Relaxed structures: Ag(111) on Hf-ended SrHfO3(010) (orthorhombic perovskite structure)

The metal film is strained to fit the substrate, and the learned potential PET-MAD placed it. DFT then relaxed the substrate's upper half and the film's two nearest planes, with the rest of the film rigid.

The substrate's slab alone (12 Hf, 36 O and 12 Sr atoms), relaxed in r2SCAN+rVV10:
60
Lattice="5.7537 0 0 0 17.3432 0 0 0 27.001" pbc="T T F"
O 3.259 0.15 5.5
O 5.371 3.041 5.5
O 3.259 5.931 5.5
O 5.371 8.822 5.5
O 3.259 11.712 5.5
O 5.371 14.603 5.5
Sr 2.976 2.668 5.642
Sr 5.654 5.559 5.641
Sr 2.976 8.449 5.642
Sr 5.654 11.34 5.641
Sr 2.976 14.23 5.642
Sr 5.654 17.121 5.641
O 1.212 1.206 7.228
O 1.665 4.096 7.228
O 1.212 6.987 7.228
O 1.665 9.878 7.228
O 1.212 12.768 7.228
O 1.665 15.659 7.228
Hf 0.007 2.865 7.483
Hf 2.87 5.756 7.483
Hf 0.007 8.646 7.483
Hf 2.87 11.537 7.483
Hf 0.007 14.427 7.483
Hf 2.87 17.318 7.483
O 4.128 1.633 7.822
O 4.503 4.524 7.822
O 4.128 7.414 7.822
O 4.503 10.305 7.822
O 4.128 13.195 7.822
O 4.503 16.086 7.822
O 0.384 2.862 9.561
O 2.49 5.752 9.561
O 0.384 8.643 9.561
O 2.49 11.533 9.561
O 0.384 14.424 9.561
O 2.49 17.314 9.561
Sr 5.694 0.102 9.686
Sr 2.934 2.993 9.685
Sr 5.694 5.883 9.686
Sr 2.934 8.774 9.685
Sr 5.694 11.665 9.686
Sr 2.934 14.555 9.685
O 4.266 1.511 11.303
O 4.358 4.402 11.305
O 4.266 7.292 11.303
O 4.358 10.183 11.305
O 4.266 13.073 11.303
O 4.358 15.964 11.305
Hf 2.814 0.033 11.493
Hf 0.057 2.924 11.493
Hf 2.814 5.814 11.493
Hf 0.057 8.705 11.493
Hf 2.814 11.595 11.493
Hf 0.057 14.486 11.493
O 1.364 1.398 11.789
O 1.505 4.29 11.787
O 1.364 7.179 11.789
O 1.505 10.071 11.787
O 1.364 12.96 11.789
O 1.505 15.852 11.787

The strained film alone (56 Ag atoms), relaxed in r2SCAN+rVV10:
56
Lattice="5.7537 0 0 0 17.3432 0 0 0 27.001" pbc="T T F"
Ag 0.627 0.862 14.097
Ag 3.504 0.862 14.097
Ag 2.271 3.339 14.097
Ag 5.148 3.339 14.097
Ag 1.038 5.817 14.097
Ag 3.915 5.817 14.097
Ag 2.682 8.295 14.097
Ag 5.559 8.295 14.097
Ag 1.449 10.772 14.097
Ag 4.326 10.772 14.097
Ag 0.216 13.25 14.097
Ag 3.093 13.25 14.097
Ag 1.86 15.727 14.097
Ag 4.737 15.727 14.097
Ag 2.034 1.7 16.447
Ag 4.911 1.7 16.447
Ag 0.801 4.178 16.447
Ag 3.678 4.178 16.447
Ag 2.445 6.655 16.447
Ag 5.322 6.655 16.447
Ag 1.212 9.133 16.447
Ag 4.089 9.133 16.447
Ag 2.856 11.611 16.447
Ag 5.733 11.611 16.447
Ag 1.623 14.088 16.447
Ag 4.5 14.088 16.447
Ag 0.39 16.566 16.447
Ag 3.267 16.566 16.447
Ag 1.817 0.048 18.778
Ag 4.694 0.048 18.778
Ag 0.584 2.525 18.778
Ag 3.461 2.525 18.778
Ag 2.228 5.003 18.778
Ag 5.105 5.003 18.778
Ag 0.995 7.48 18.778
Ag 3.872 7.48 18.778
Ag 2.639 9.958 18.778
Ag 5.516 9.958 18.778
Ag 1.406 12.435 18.778
Ag 4.283 12.435 18.778
Ag 0.173 14.913 18.778
Ag 3.05 14.913 18.778
Ag 0.447 0.873 21.131
Ag 3.324 0.873 21.131
Ag 2.091 3.351 21.131
Ag 4.968 3.351 21.131
Ag 0.858 5.829 21.131
Ag 3.735 5.829 21.131
Ag 2.502 8.306 21.131
Ag 5.379 8.306 21.131
Ag 1.269 10.784 21.131
Ag 4.146 10.784 21.131
Ag 0.036 13.261 21.131
Ag 2.913 13.261 21.131
Ag 1.68 15.739 21.131
Ag 4.557 15.739 21.131
